Relaxed surfaces of Cu2SSeCa2Ba2Ga2O6 (Pmma)

Miller indices refer to the conventional cell with roughly a = 5.5 Å, b = 5.5 Å, c = 15.4 Å. A slab's termination, or an adsorbate's site, needn't be the most stable one. Unless it was free, the lattice is the bulk crystal's, which may come from another functional.

A (001) slab (4 Ba, 4 Ca, 4 Cu, 4 Ga, 12 O, 2 S and 2 Se atoms), relaxed in r2SCAN+rVV10:
32
Lattice="5.4592 0 0 0 5.4646 0 0 0 28.6355" pbc="T T F"
O 4.094 0 7.779
O 1.365 2.732 7.785
Ba 1.365 0 7.895
Ba 4.094 2.732 7.899
Ga 4.094 0 9.679
Ga 1.365 2.732 9.684
O 2.731 1.364 10.032
O 5.457 1.364 10.032
O 2.731 4.1 10.032
O 5.457 4.1 10.032
Ca 1.365 0 11.449
Ca 4.094 2.732 11.462
S 4.094 0 12.839
Se 1.365 2.732 12.833
Cu 0 1.277 14.318
Cu 2.73 1.277 14.318
Cu 0 4.188 14.318
Cu 2.73 4.188 14.318
S 1.365 0 15.797
Se 4.094 2.732 15.802
Ca 4.094 0 17.186
Ca 1.365 2.732 17.174
O 0.002 1.364 18.604
O 2.728 1.364 18.604
O 0.002 4.1 18.604
O 2.728 4.1 18.604
Ga 1.365 0 18.957
Ga 4.094 2.732 18.951
Ba 4.094 0 20.741
Ba 1.365 2.732 20.737
O 1.365 0 20.857
O 4.094 2.732 20.85

A (001) slab (8 Ba, 8 Ca, 8 Cu, 8 Ga, 24 O, 4 S and 4 Se atoms), relaxed in r2SCAN+rVV10 with the first 36 atoms held:
64
Lattice="5.4592 0 0 0 5.4646 0 0 0 44.0006" pbc="T T F"
Cu 0 1.293 14.318
Cu 2.73 1.293 14.318
Cu 0 4.171 14.318
Cu 2.73 4.171 14.318
S 1.365 0 15.777
Se 4.094 2.732 15.788
Ca 4.094 0 17.104
Ca 1.365 2.732 17.09
O 0.002 1.364 18.489
O 2.728 1.364 18.489
O 0.002 4.1 18.489
O 2.728 4.1 18.489
Ga 1.365 0 18.828
Ga 4.094 2.732 18.824
Ba 4.094 0 20.585
Ba 1.365 2.732 20.583
O 1.365 0 20.736
O 4.094 2.732 20.731
O 4.094 0 23.265
O 1.365 2.732 23.27
Ba 1.365 0 23.415
Ba 4.094 2.732 23.418
Ga 4.094 0 25.173
Ga 1.365 2.732 25.176
O 2.732 1.364 25.512
O 5.457 1.364 25.512
O 2.732 4.1 25.512
O 5.457 4.1 25.512
Ca 1.365 0 26.897
Ca 4.094 2.732 26.911
S 4.094 0 28.224
Se 1.365 2.732 28.212
Cu 0 1.293 29.683
Cu 2.73 1.293 29.683
Cu 0 4.171 29.683
Cu 2.73 4.171 29.683
O 4.094 0 7.771
O 1.365 2.732 7.778
Ba 1.365 0 7.886
Ba 4.094 2.732 7.889
Ga 4.094 0 9.671
Ga 1.365 2.732 9.677
O 2.731 1.364 10.025
O 5.457 1.364 10.025
O 2.731 4.1 10.025
O 5.457 4.1 10.025
Ca 1.365 0 11.443
Ca 4.094 2.732 11.454
S 4.094 0 12.836
Se 1.365 2.732 12.816
S 1.365 0 31.164
Se 4.094 2.732 31.184
Ca 1.365 2.732 32.547
Ca 4.094 0 32.558
O 0.002 1.364 33.976
O 2.728 1.364 33.976
O 0.002 4.1 33.976
O 2.728 4.1 33.976
Ga 1.365 0 34.329
Ga 4.094 2.732 34.324
Ba 4.094 0 36.115
Ba 1.365 2.732 36.111
O 1.365 0 36.229
O 4.094 2.732 36.223
